Relaxed structures: amorphous Ge44As22Te34

A learned potential made each cell by melting and quenching, and DFT then relaxed it at 0 K.

A cell of the glass, with its volume free (22 As, 44 Ge and 34 Te atoms), relaxed in r2SCAN+rVV10:
100
Lattice="14.1765 0 0 0 14.1765 0 0 0 14.1765" pbc="T T T"
Te 9.623 3.022 0.227
Te 4.949 6.578 0.291
Ge 3.323 8.629 0.305
Ge 9.252 7.834 0.526
Ge 6.964 11.919 0.466
Ge 0.923 6.274 0.614
Ge 13.197 0.893 0.935
Te 9.005 13.579 1.437
Te 3.12 3.011 1.503
Te 0.763 11.24 1.454
As 13.134 3.254 1.633
Ge 6.891 7.755 1.725
Ge 11.251 12.269 1.665
As 13.172 7.33 1.779
Ge 7.675 4.756 2.268
Ge 2.929 5.597 2.264
Te 6.455 10.181 2.544
As 7.381 2.393 2.831
Te 10.162 5.503 2.773
As 2.795 8.455 2.754
Ge 0.414 9.045 2.868
Te 4.723 13.751 2.939
As 12.683 13.801 3.015
Ge 4.945 2.168 3.142
Te 10.626 10.154 3.069
As 10.817 1.254 3.519
Ge 0.186 2.918 3.811
As 6.744 6.425 3.844
Ge 3.756 10.561 3.804
Ge 8.644 11.981 3.799
Te 0.704 5.475 4.153
Ge 9.258 7.638 4.171
Ge 4.501 5.477 4.32
Te 1.736 0.982 4.746
Ge 6.115 12.794 5.061
Ge 9.753 13.871 5.077
As 7.25 3.062 5.216
Ge 13.945 8.997 5.341
Te 12.134 2.843 5.36
As 4.714 3.176 5.373
Te 1.531 11.133 5.534
As 7.562 0.647 5.869
Te 4.997 9.161 5.887
Te 11.003 7.049 6.1
Ge 3.733 6.859 6.26
Ge 1.29 7.238 6.483
Te 8.337 10.43 6.473
Te 12.498 11.137 6.831
Ge 11.279 13.473 6.961
Ge 10.584 9.342 7.283
Te 4.531 13.124 7.262
As 1.091 1.175 7.363
Ge 12.817 1.219 7.387
Ge 3.405 10.757 7.39
Te 0.661 4.982 7.7
Te 9.377 3.286 7.908
Ge 8.008 1.131 8.265
Ge 4.813 6.219 8.392
As 1.096 13.111 8.507
As 7.221 6.824 8.738
Te 0.633 8.611 8.902
Te 4.144 3.775 8.982
Ge 8.509 11.17 8.979
Te 9.816 13.55 9.212
Te 11.414 6.1 9.63
Ge 8.007 4.686 9.659
Ge 2.854 9.826 9.743
Ge 12.088 1.777 9.774
Te 10.031 9.202 9.87
Ge 0.881 6.19 10.033
As 6.396 0.969 10.093
Te 6.176 11.458 10.096
Ge 13.393 13.682 10.203
Ge 4.096 7.656 10.278
Te 2.855 13.676 10.453
As 0.104 2.889 10.602
Ge 6.161 3.359 10.594
Ge 6.465 7.312 11.099
Te 13.307 11.24 11.285
Ge 9.789 4.903 11.357
As 13.137 6.32 11.552
Ge 0.704 0.731 11.677
As 2.744 6.155 11.654
Ge 2.033 11.311 11.744
As 7.925 0.333 11.908
Ge 9.876 2.143 11.943
Ge 6.733 9.645 11.894
As 12.911 3.973 12.354
As 8.308 6.4 12.726
Te 11.728 0.303 12.987
Ge 5.279 3.453 12.964
As 1.509 7.881 12.982
Te 4.57 10.6 13.214
Te 8.831 10.317 13.349
Te 5.88 0.841 13.473
Ge 7.448 4.405 13.948
Te 12.24 8.73 13.896
As 0.575 3.935 14.035
Ge 12.807 11.305 14.033
Te 1.368 0.146 14.105

A cell of the glass, with its volume free (22 As, 44 Ge and 34 Te atoms), relaxed in r2SCAN+rVV10:
100
Lattice="14.1869 0 0 0 14.1869 0 0 0 14.1869" pbc="T T T"
Te 11.122 10.889 0.033
Te 11.077 3.756 0.103
As 7.072 6.541 0.238
Te 0.529 9.289 0.188
Ge 4.013 9.787 0.178
Te 12.853 0.645 0.415
As 6.871 2.475 0.53
Ge 3.026 1.628 0.861
Te 1.399 4.017 1.117
Ge 3.652 5.6 1.114
Te 6.425 10.199 1.076
Te 9.244 7.711 1.182
Ge 7.281 4.552 1.682
As 2.546 8.605 1.838
Ge 12.604 9.741 1.847
Ge 5.357 12.432 1.928
Ge 11.403 4.962 2.466
Ge 11.941 7.435 2.841
Ge 5.161 4.627 2.929
Te 1.656 13.93 2.944
Ge 4.199 2.359 3.005
Te 7.304 13.642 3.174
Ge 9.099 4.778 3.31
Ge 13.597 11.629 3.346
Ge 0.544 4.494 3.525
As 1.868 10.274 3.576
Ge 3.546 12.158 3.642
Te 11.505 13.556 3.72
As 12.604 3.281 3.9
Te 0.193 7.061 3.965
Te 9.166 2.292 4.183
Te 8.946 10.326 4.267
Ge 5.543 0.922 4.515
Te 5.293 8.536 4.528
As 7.841 6.353 4.713
Te 2.508 3.255 4.947
Ge 10.841 8.521 4.887
Ge 1.043 0.986 5.289
As 5.839 5.022 5.263
Ge 2.921 9.07 5.457
Te 12.911 10.099 5.515
Ge 6.896 2.778 5.558
Ge 12.57 0.953 5.679
Ge 4.437 13.26 5.739
As 11.81 4.557 5.915
Ge 6.947 10.008 6.007
Ge 10.828 12.01 5.956
Ge 10.471 2.442 6.65
As 2.222 7.106 6.891
As 8.585 6.163 7.034
Ge 2.687 0.234 7.066
As 10.741 7.338 7.052
Ge 6.264 12.194 7.092
Te 14.053 3.966 7.211
As 3.414 10.642 7.227
As 1.012 11.532 7.332
Te 8.476 13.625 7.28
Ge 7.721 8.381 7.709
Te 12.641 13.427 7.747
Te 7.927 3.014 7.898
Te 14.066 7.566 7.92
Te 4.099 2.087 8.188
Ge 3.293 8.598 8.546
As 10.805 10.713 8.617
Ge 0.235 9.908 9.031
As 2.106 12.998 8.979
As 9.702 8.568 9.13
Te 5.606 7.494 9.197
As 5.366 11.904 9.376
Ge 9.377 12.543 9.502
Ge 13.869 4.339 9.815
Ge 0.248 0.015 10.055
Ge 4.515 0.258 10.139
Te 10.704 2.125 10.114
Te 11.799 5.851 10.223
Te 2.146 5.019 10.472
As 2.15 9.504 10.532
As 12.476 10.441 10.458
Ge 13.245 2.102 10.608
As 7.376 12.005 10.814
Te 6.863 1.447 10.917
Ge 5.338 9.494 11.059
Ge 10.701 13.891 11.097
Ge 12.931 12.743 11.402
Ge 1.737 7.326 11.616
Te 8.039 9.616 11.668
Te 1.96 1.059 11.95
Te 8.156 5.726 12.137
Ge 12.067 7.817 12.114
Ge 6.943 13.691 12.693
Te 4.193 7.551 12.806
As 14.007 2.307 12.928
Ge 8.694 2.761 12.924
Te 3.161 11.969 13.096
As 0 6.91 13.33
Ge 10.476 6.277 13.438
Te 9.48 14.103 13.489
Te 4.734 3.596 13.575
Ge 13.482 12.314 13.832
Ge 4.748 13.813 14.13

A cell of the glass, with its volume free (22 As, 44 Ge and 34 Te atoms), relaxed in r2SCAN+rVV10:
100
Lattice="14.0404 0 0 0 14.0404 0 0 0 14.0404" pbc="T T T"
Te 2.144 5.248 0.377
Ge 10.68 9.146 0.384
Te 8.191 7.064 0.535
Ge 7.451 11.836 0.727
Te 10.95 13.369 0.72
Ge 10.199 5.368 0.777
Te 13.35 10.129 0.751
Ge 3.144 2.861 0.86
Ge 4.305 10.182 0.933
Te 5.753 3.42 0.963
As 9.702 11.224 1.637
As 1.285 13.38 1.694
Te 4.802 7.569 2.03
Ge 13.051 12.425 2.064
As 5.026 0.093 2.329
Ge 9.978 1.885 2.289
Ge 12.646 2.188 2.411
Ge 0.632 8.538 2.531
Ge 6.98 1.677 2.702
Ge 7.315 8.162 2.986
Te 6.029 11.78 2.972
As 13.056 4.507 3.165
Te 2.338 10.598 3.192
Ge 0.594 1.036 3.296
Te 10.409 4.668 3.315
Te 2.455 2.951 3.439
Ge 5.152 4.506 3.828
Te 11.051 7.958 4.066
Ge 3.629 8.552 4.193
Ge 9.946 11.347 4.192
Ge 4.256 1.17 4.408
Ge 13.232 9.387 4.424
Ge 12.393 11.708 4.386
Te 7.39 5.872 4.495
Te 9.067 13.798 4.565
As 6.168 2.514 5.019
Te 1.918 6.836 5.219
Ge 9.128 9.28 5.482
Ge 12.89 4.107 5.64
Ge 0.661 0.679 5.746
Te 5.465 9.354 5.801
As 11.392 2.213 5.978
As 9.201 3.32 6.235
As 3.001 14.034 6.157
Te 3.87 5.144 6.364
Ge 11.937 6.311 6.497
As 6.049 12.889 6.48
Ge 13.104 12.908 6.475
As 0.931 3.004 6.606
Ge 6.153 6.637 6.938
Ge 13.275 9.081 6.919
Ge 3.964 11.501 6.91
Ge 9.3 13.623 7.166
As 9.628 5.541 7.305
Te 10.83 9.963 7.518
As 7.881 11.669 7.605
Ge 8.208 1.708 7.928
Te 0.58 11.234 7.863
Ge 3.664 1.524 8.111
As 6.005 0.468 8.319
Ge 11.872 1.678 8.317
As 11.452 13.33 8.332
As 6.737 4.554 8.558
As 0.202 2.244 8.829
Te 13.144 5.501 8.948
Ge 0.276 7.863 8.929
Te 3.024 7.575 9.01
Ge 4.514 3.788 9.263
Te 7.218 8.637 9.394
As 1.86 0.43 9.513
Ge 10.51 4.983 9.525
Ge 7.234 12.789 9.738
Te 3.825 11.416 9.898
Ge 9.972 8.352 10.181
As 8.558 2.11 10.339
As 10.947 2.719 10.349
Ge 12.513 11.14 10.288
Ge 7.254 6.208 10.352
As 3.24 5.503 10.642
Ge 1.067 4.046 10.653
As 9.17 13.808 10.932
Te 13.207 8.664 11.084
Ge 4.553 8.765 11.178
Te 4.876 2.189 11.41
As 9.447 6.07 11.442
Ge 2.271 1.891 11.483
Ge 5.724 12.316 11.729
Te 10.23 10.478 11.985
Te 13.98 12.683 12.025
Ge 2.262 11.522 12.101
Te 5.441 6.207 12.281
Ge 0.048 4.588 12.984
Te 6.6 10.017 13
Te 2.498 9.047 13.09
Te 7.689 0.004 13.278
Te 3.816 12.993 13.654
Ge 1.677 1.042 13.778
Te 13.249 2.232 13.813
Te 9.597 3.068 13.845
Te 12.397 6.495 13.823

A cell of the glass, with its volume free (22 As, 44 Ge and 34 Te atoms), relaxed in r2SCAN+rVV10:
100
Lattice="14.1499 0 0 0 14.1499 0 0 0 14.1499" pbc="T T T"
Te 2.447 1.415 0.01
As 0.818 13.542 0.483
As 8.832 11.745 0.629
As 0.274 6.795 0.657
Te 8.039 2.088 0.942
Ge 5.309 9.68 0.919
As 5.491 13.904 0.894
Ge 3.388 7.994 1.276
Ge 10.784 5.377 1.444
Te 6.247 6.174 1.472
Ge 2.485 12.059 1.501
Ge 8.773 6.861 1.659
As 12.267 7.351 1.687
As 1.575 9.819 1.69
Ge 10.403 10.201 1.715
Ge 10.855 14.081 1.667
Ge 12.662 1.7 1.769
As 0.359 4.667 1.875
Te 2.964 4.351 2.036
Te 12.5 11.837 2.005
Ge 7.184 12.681 2.185
Ge 5.696 10.992 3.048
Te 11.026 3.394 3.065
Ge 3.774 12.537 3.547
Te 9.312 8.609 3.557
As 8.223 14.078 3.889
Te 14.103 1.155 3.98
Te 3.896 0.944 4.098
Te 6.899 3.757 4.125
Ge 1.763 9.558 4.085
As 0.095 5.633 4.246
Te 3.721 7.802 4.333
Ge 2.531 5.434 4.372
Te 13.404 9.058 4.724
Ge 6.372 1.264 4.844
Ge 13.099 11.947 4.75
Ge 14.061 3.428 5.331
Te 6.418 10.369 5.431
Te 2.34 11.62 5.54
Te 10.569 11.372 5.744
Ge 8.081 12.384 5.7
Te 10.331 5.744 5.782
Te 10.622 1.383 6.136
As 3.528 4.077 6.14
Ge 8.049 4.466 6.372
Ge 11.879 3.685 6.521
Te 6.524 6.62 6.721
As 1.564 2.999 7.139
As 6.315 1.352 7.282
Ge 12.848 8.377 7.33
Ge 8.547 2.314 7.616
Ge 3.958 6.096 7.639
Ge 6.894 13.167 7.802
Te 1.017 7.058 7.868
Te 9.011 9.137 8.23
Te 3.08 13.651 8.222
Te 12.656 0.264 8.286
Te 13.961 10.617 8.406
Ge 10.793 6.709 8.521
Te 4.521 9.694 8.607
Ge 11.231 11.958 8.585
Ge 0.542 4.63 8.77
As 12.233 4.315 8.881
Ge 7.257 7.37 9.217
Ge 5.045 12.172 9.398
Te 4.884 4.344 9.455
Te 8.911 13.623 9.509
Ge 11.588 2.161 9.949
As 2.14 1.178 10.017
Ge 8.993 2.245 10.077
Te 8.898 5.457 10.07
As 0.152 13.958 10.654
Ge 5.566 8.6 10.812
Ge 13.16 9.752 10.755
Ge 9.304 9.246 10.945
Te 12.488 7.263 11.09
As 1.036 4.082 11.217
Te 11.113 11.252 11.442
Ge 3.421 4.808 11.529
As 7.214 10.554 11.521
As 5.662 1.873 11.585
Ge 3.699 12.21 11.735
Ge 3.616 0.538 11.908
Ge 13.027 1.521 11.95
Te 2.918 7.385 12.088
Ge 8.477 12.796 12.171
Ge 0.485 6.256 12.336
Ge 1.26 12.477 12.408
Ge 9.446 2.555 12.891
Te 6.662 5.481 12.937
Te 0.414 10.042 12.881
Te 10.945 0.23 13.07
Ge 6.961 0.499 13.236
As 4.842 3.549 13.204
Te 11.462 4.443 13.256
As 9.026 7.826 13.585
Ge 13.847 2.965 13.909
Ge 7.518 9.824 13.874
As 11.276 8.79 14.037
As 4.424 11.866 14.133

A cell of the glass, with its volume free (22 As, 44 Ge and 34 Te atoms), relaxed in r2SCAN+rVV10:
100
Lattice="14.1426 0 0 0 14.1426 0 0 0 14.1426" pbc="T T T"
Ge 2.399 13.312 0.245
Ge 9.783 6.269 0.553
Te 6.053 9.946 0.56
Te 1.779 10.794 0.56
As 13.473 1.184 0.821
Te 3.504 2.498 0.902
Te 10.517 3.702 1.019
Ge 3.412 6.173 1.001
As 7.368 6.528 1.095
Te 1.065 7.162 1.422
Ge 8.592 12.079 1.403
Ge 11.701 7.766 1.482
Ge 6.803 4.206 1.663
Te 10.194 0.002 1.834
Ge 12.585 12.998 1.88
Ge 1.521 0.738 2.016
Te 9.945 9.82 2.207
Ge 4.402 4.42 2.495
Ge 5.809 12.534 2.518
Ge 8.46 2.506 2.598
Te 0.223 4.736 2.609
Ge 7.343 8.848 3.351
Te 13.718 10.076 3.551
As 3.402 12.339 3.598
Te 6.01 1.119 3.696
Ge 8.77 5.865 3.849
Te 4.445 8.125 3.87
Te 11.322 6.865 4.06
Ge 11.333 9.679 4.649
Te 7.402 11.386 4.553
Te 12.992 2.629 4.697
Ge 0.027 0.032 4.792
Ge 3.379 4.096 4.763
Ge 1.415 5.807 4.82
Te 9.163 3.411 5.076
Ge 3.888 10.441 5.06
Ge 4.146 14.087 5.173
Ge 0.196 8.278 5.425
As 2.526 1.822 5.515
Te 11.577 13.137 5.629
Te 8.06 7.594 5.816
Ge 6.842 2.38 6.071
As 5.36 4.581 6.169
Ge 5.453 7.177 6.203
As 14.013 4.347 6.396
As 5.818 10.831 6.57
Te 2.107 9.673 6.768
Ge 11.353 1.519 6.936
Ge 12.622 9.412 7.112
Te 0.94 13.232 7.183
As 12.123 5.722 7.261
Te 5.152 13.188 7.43
Ge 12.864 11.878 7.57
Te 9.06 0.126 7.902
As 2.801 2.059 7.969
Te 2.643 6.312 8.168
Ge 4.117 4.184 8.274
Ge 4.466 8.353 8.307
As 8.976 10.322 8.253
Ge 0.562 3.039 8.419
Te 10.162 4.232 8.572
As 10.712 8.643 8.581
As 13.091 1.246 8.89
Te 0.108 8.764 9.249
Ge 13.231 6.329 9.345
Ge 9.746 12.313 9.525
Ge 8.435 2.092 9.603
Te 6.723 7.272 9.565
As 5.951 4.055 9.97
As 12.144 12.174 10.019
Ge 11.676 2.748 10.231
As 0.787 4.737 10.231
Ge 7.662 9.596 10.207
Te 5.942 1.472 10.254
Te 1.84 11.95 10.4
Ge 11.891 9.677 10.503
As 6.353 11.651 10.597
As 8.257 13.041 11.387
As 9.974 1.518 11.533
Te 2.191 1.873 11.506
Ge 12.136 6.168 11.562
Te 3.132 8.051 11.692
As 13.165 3.948 11.835
Te 9.523 5.872 11.967
Te 9.434 9.34 12.188
Ge 1.257 13.728 12.241
Ge 2.834 10.514 12.329
Ge 5.44 4.579 12.357
As 13.054 0.18 12.704
Te 12.952 8.381 12.719
Ge 5.114 11.373 12.7
Ge 9.088 3.325 12.939
As 6.609 6.697 12.872
Ge 3.064 4.608 13.242
Ge 9.46 11.804 13.198
Te 12.2 11.902 13.441
As 6.731 2.898 13.636
Ge 0.929 3.133 13.62
Te 4.92 13.742 13.671
Ge 4.689 7.815 13.829

A cell of the glass, with its volume free (22 As, 44 Ge and 34 Te atoms), relaxed in r2SCAN+rVV10:
100
Lattice="14.1726 0 0 0 14.1726 0 0 0 14.1726" pbc="T T T"
Ge 1.283 2.302 0.069
Te 8.982 9.112 0.22
Te 12.513 7.893 0.449
Te 5.633 7.399 0.6
Ge 6.912 5.086 0.835
Ge 14.146 5.954 0.833
Te 9.156 1.384 1.129
Te 13.029 2.274 1.18
As 7.721 11.171 1.284
Ge 13.47 12.639 1.49
Te 1.695 11.481 1.732
Ge 6.551 1.663 1.862
Ge 5.153 10.908 1.871
As 11.586 11.111 1.856
Te 2.423 3.797 2.033
Te 10.488 5.185 2.167
Te 1.959 7.457 2.493
Ge 12.928 9.11 2.72
Ge 9.38 12.677 2.69
Ge 14.047 4.354 2.762
Te 3.607 0.656 2.94
Ge 13.574 0.403 3.069
Ge 4.499 6.713 3.181
Te 6.73 4.147 3.303
Ge 5.044 12.765 3.631
Ge 9.375 3.226 3.663
Ge 1.038 9.708 3.677
Te 8.959 8.474 3.891
Te 7.284 14.162 3.932
Te 4.982 9.31 4.048
Ge 1.487 0.165 4.39
As 11.973 7.381 4.361
Ge 9.448 10.946 4.656
Te 11.742 0.859 4.918
As 14.075 6.053 4.946
Te 11.831 11.282 5.741
Ge 10.014 4.735 5.842
Te 1.514 2.297 5.948
Te 1.681 12.157 5.864
Te 4.449 5.655 5.994
Ge 4.332 12.345 5.997
Ge 8.815 6.948 6.053
Te 5.932 2.191 6.19
Te 1.277 8.085 6.414
Ge 11.882 8.757 6.473
Ge 5.597 10.272 6.509
Ge 12.436 4.943 6.555
Ge 13.078 2.438 6.65
Te 7.824 11.841 6.706
Ge 6.585 6.692 7.101
Ge 4.626 0.23 7.322
Ge 2.922 6.595 7.913
Te 9.736 8.431 7.985
As 8.824 1.653 8.061
Ge 2.323 0.794 8.19
As 9.371 4.065 8.22
As 1.699 4.558 8.228
As 13.576 8.427 8.204
As 5.983 8.717 8.364
Ge 5.737 3.296 8.555
As 12.479 6.181 8.771
As 7.253 5.188 8.957
Te 13.081 1.348 9.062
Ge 3.342 2.955 9.098
As 5.945 13.9 9.394
Ge 7.842 12.209 9.481
Ge 3.746 8.309 9.565
Te 11.687 11.201 9.688
Ge 10.542 1.123 9.757
As 7.161 1.769 9.945
Ge 0.249 5.304 10.058
Te 1.162 11.512 10.058
Ge 10.917 4.6 10.518
Ge 3.722 10.891 10.48
Ge 10.033 12.985 10.498
Te 5.163 6.459 10.839
As 2.272 0.506 11.232
Te 1.093 7.549 11.225
Te 7.161 10.395 11.246
Ge 4.339 13.255 11.245
As 3.182 2.746 11.498
As 10.895 2.367 11.834
Te 9.338 6.319 11.917
As 12.287 9.84 11.88
As 0.84 3.719 12.13
Ge 0.161 11.172 12.45
As 8.752 2.598 12.987
Te 3.9 10.068 13.007
As 9.938 13.084 12.952
Ge 4.145 5.885 13.149
Te 12.594 4.573 13.2
Ge 1.65 5.854 13.167
Ge 7.611 12.207 13.178
As 13.631 13.467 13.314
Te 5.696 13.958 13.423
Te 5.348 3.556 13.516
Ge 10.842 10.835 13.607
As 1.857 14.081 13.665
Ge 9.176 4.812 14.048
Ge 1.449 9.556 13.952
